Relaxed crystal structures

BaSnO3 (Pm-3m), relaxed in PBE0:
{"group": "Pm-3m", "cell": {"a": 4.121}, "sites": [["Ba", "1a", 0, 0, 0], ["Sn", "1b", 0.5, 0.5, 0.5], ["O", "3c", 0, 0.5, 0.5]]}
